Relaxed structures: Fm-3m RbBr(100) on Fm-3m HoN(100)

1 cell of RbBr(100) on 2 of HoN(100), with [01-1] along [001]; the film is strained by −0.1% and −0.1% in the plane and +0.3% along its normal. The learned potential PET-MAD placed the film on the substrate, for up to three pairs of terminations. DFT then relaxed up to 6 Å on each side of the interface, with the rest of the substrate held and the rest of the film rigid, and the same atoms of each slab alone.

The interface (6 Br, 20 Ho, 20 N and 6 Rb atoms), relaxed in r2SCAN+rVV10:
52
Lattice="3.4255 3.4255 0 -3.4255 3.4255 0 0 0 56" pbc="T T F"
N -0.004 3.423 6.822
N 3.421 3.423 6.822
Ho -1.713 5.136 6.78
Ho 1.712 5.136 6.78
N 1.709 1.713 9.157
Ho -3.423 3.425 9.175
Ho 0.002 3.425 9.175
N 1.709 5.138 9.157
N 0 0 11.644
Ho -1.713 1.713 11.644
Ho 1.713 1.713 11.644
N 0 3.425 11.644
Ho 0 0 14.066
N -1.713 1.713 14.066
N 1.713 1.713 14.066
Ho 0 3.425 14.066
N 0 0 16.488
Ho -1.713 1.713 16.488
Ho 1.713 1.713 16.488
N 0 3.425 16.488
Ho 0 0 18.91
N -1.713 1.713 18.91
N 1.713 1.713 18.91
Ho 0 3.425 18.91
N 0 0 21.333
Ho -1.713 1.713 21.333
Ho 1.713 1.713 21.333
N 0 3.425 21.333
Ho 0 0 23.755
N -1.713 1.713 23.755
N 1.713 1.713 23.755
Ho 0 3.425 23.755
N -0.001 0.001 26.188
Ho -1.713 1.713 26.181
Ho 1.713 1.713 26.181
N 0 3.425 26.199
N -1.716 1.715 28.504
N 1.713 1.714 28.504
Ho 0 3.425 28.473
Ho 0 0 28.623
Br -0.02 0.046 31.896
Rb -0.023 3.478 31.97
Rb -0.028 0.047 35.353
Br -0.028 3.473 35.357
Br -0.026 0.042 38.789
Rb -0.026 3.467 38.789
Rb -0.026 0.042 42.227
Br -0.026 3.467 42.227
Br -0.03 0.041 45.666
Rb -0.014 3.476 45.673
Rb -0.025 0.042 49.094
Br -0.026 3.466 49.095

The strained slab of Fm-3m RbBr(100) alone (6 Br and 6 Rb atoms), relaxed in r2SCAN+rVV10:
12
Lattice="3.4255 3.4255 0 -3.4255 3.4255 0 0 0 30.24" pbc="T T F"
Br -0.01 0.042 6.534
Rb -0.009 3.465 6.541
Br -0.03 3.458 9.958
Rb 3.393 3.455 9.951
Br -0.022 0.035 13.4
Rb -0.022 3.46 13.4
Rb -0.022 0.035 16.839
Br -0.022 3.46 16.839
Br -0.026 0.034 20.278
Rb -0.01 3.468 20.285
Rb -0.021 0.035 23.706
Br -0.022 3.459 23.706
